Relaxed surfaces of TaON (C2/m)

Miller indices refer to the conventional cell with roughly a = 12.9 Å, b = 3.9 Å, c = 6.7 Å, beta = 107.4°. A slab's termination, or an adsorbate's site, needn't be the most stable one. Unless it was free, the lattice is the bulk crystal's, which may come from another functional.

A (110) slab (12 N, 12 O and 12 Ta atoms), relaxed in r2SCAN+rVV10:
36
Lattice="6.712 0 0 -1.9822 6.502 0 0 0 24.9383" pbc="T T F"
O 4.09 1.265 7.424
N 1.45 2.426 7.91
O 5.322 3.76 7.971
Ta 3.422 2.979 8.168
N 2.493 4.791 8.289
Ta 0.394 4.057 8.552
Ta 4.278 0.078 8.907
N 0.242 6.072 8.966
O 6.16 0.59 9.264
Ta 1.225 1.128 9.445
N 3.376 2.123 9.821
O 0.378 3.286 10.221
O 2.216 6.391 10.993
N 1.403 1.203 11.511
Ta 3.447 2.014 11.829
O 5.259 2.519 12.066
Ta 0.41 2.94 12.276
N 2.507 3.576 12.32
N 0.241 4.866 12.619
Ta 2.338 5.503 12.662
O 4.201 5.924 12.872
Ta -0.699 6.428 13.109
N 3.327 0.738 13.427
O 0.531 2.052 13.945
O 2.369 5.157 14.717
N -0.629 6.32 15.117
Ta 3.505 0.812 15.493
O 5.281 1.35 15.674
Ta 0.452 1.863 16.031
N 2.505 2.37 15.972
Ta 2.353 4.385 16.386
N 0.255 3.652 16.649
Ta -0.674 5.464 16.77
O 4.137 4.683 16.967
N 1.297 6.017 17.028
O 0.64 0.675 17.515

A (100) slab (8 N, 8 O and 8 Ta atoms), relaxed in r2SCAN+rVV10:
24
Lattice="3.8508 0 0 0 6.712 0 0 0 25.9721" pbc="T T F"
N 0 2.771 7.562
O 0 6.469 8.115
Ta 0 4.452 8.422
O 1.925 4.61 8.724
Ta 0 1.452 8.927
N 1.925 1.574 9.722
N 0 3.52 10.166
Ta 1.925 3.489 10.799
O 0 0.509 11.129
O 1.925 5.275 11.459
Ta 1.925 0.46 11.599
N 1.925 2.469 12.376
N 1.925 0.279 13.596
Ta 1.925 2.288 14.373
O 1.925 4.185 14.513
O 0 2.239 14.843
Ta 1.925 5.971 15.173
N 0 5.94 15.806
N 1.925 1.174 16.25
Ta 0 1.295 17.045
O 1.925 4.85 17.248
Ta 0 5.007 17.55
O 0 2.99 17.858
N 0 6.689 18.41

A (110) slab (20 N, 20 O and 20 Ta atoms), relaxed in r2SCAN+rVV10 with the first 24 atoms held:
60
Lattice="6.712 0 0 -1.9822 6.502 0 0 0 32.2945" pbc="T T F"
N 0.239 4.865 12.669
Ta 2.359 5.435 12.845
O 4.215 5.886 12.985
Ta -0.687 6.46 13.163
N 3.321 0.789 13.421
O 0.497 2.045 13.81
O 2.25 5.257 14.806
N 1.408 0.011 15.195
Ta 3.434 0.842 15.453
O 5.245 1.416 15.631
Ta 0.389 1.867 15.771
N 2.508 2.437 15.948
N 0.239 3.725 16.347
Ta 2.359 4.295 16.524
O 4.215 4.746 16.663
Ta -0.687 5.32 16.841
N 1.339 6.151 17.099
O 0.497 0.905 17.488
O 2.25 4.117 18.484
N -0.574 5.373 18.873
Ta 1.452 6.204 19.131
O 5.245 0.276 19.309
Ta 0.389 0.727 19.449
N 2.508 1.297 19.626
O 4.155 1.177 7.491
N 1.497 2.369 7.883
O 5.363 3.704 7.917
Ta 3.451 2.908 8.16
N 2.538 4.734 8.344
Ta 0.434 4.017 8.484
Ta 4.324 0.014 9.007
N 0.27 6.003 8.967
O 6.203 0.536 9.296
Ta 1.274 1.064 9.445
N 3.376 2.065 9.817
O 0.389 3.254 10.166
O 2.238 6.391 11.104
N 1.414 1.163 11.5
Ta 3.47 1.975 11.816
O 5.257 2.565 12.02
Ta 0.414 3.002 12.14
N 2.505 3.563 12.317
N 0.242 2.599 19.977
Ta 2.333 3.16 20.154
O 4.203 3.596 20.274
Ta -0.722 4.187 20.478
N 1.333 4.999 20.795
O -1.473 6.273 21.191
O 2.358 2.908 22.129
N -0.629 4.097 22.478
Ta 1.474 5.098 22.85
O 3.257 5.626 22.999
N 2.478 0.159 23.327
Ta -1.577 6.148 23.287
Ta 2.314 2.145 23.811
N 0.209 1.428 23.951
Ta -0.704 3.254 24.134
O 4.096 2.457 24.377
N 1.251 3.793 24.411
O -1.407 4.985 24.803
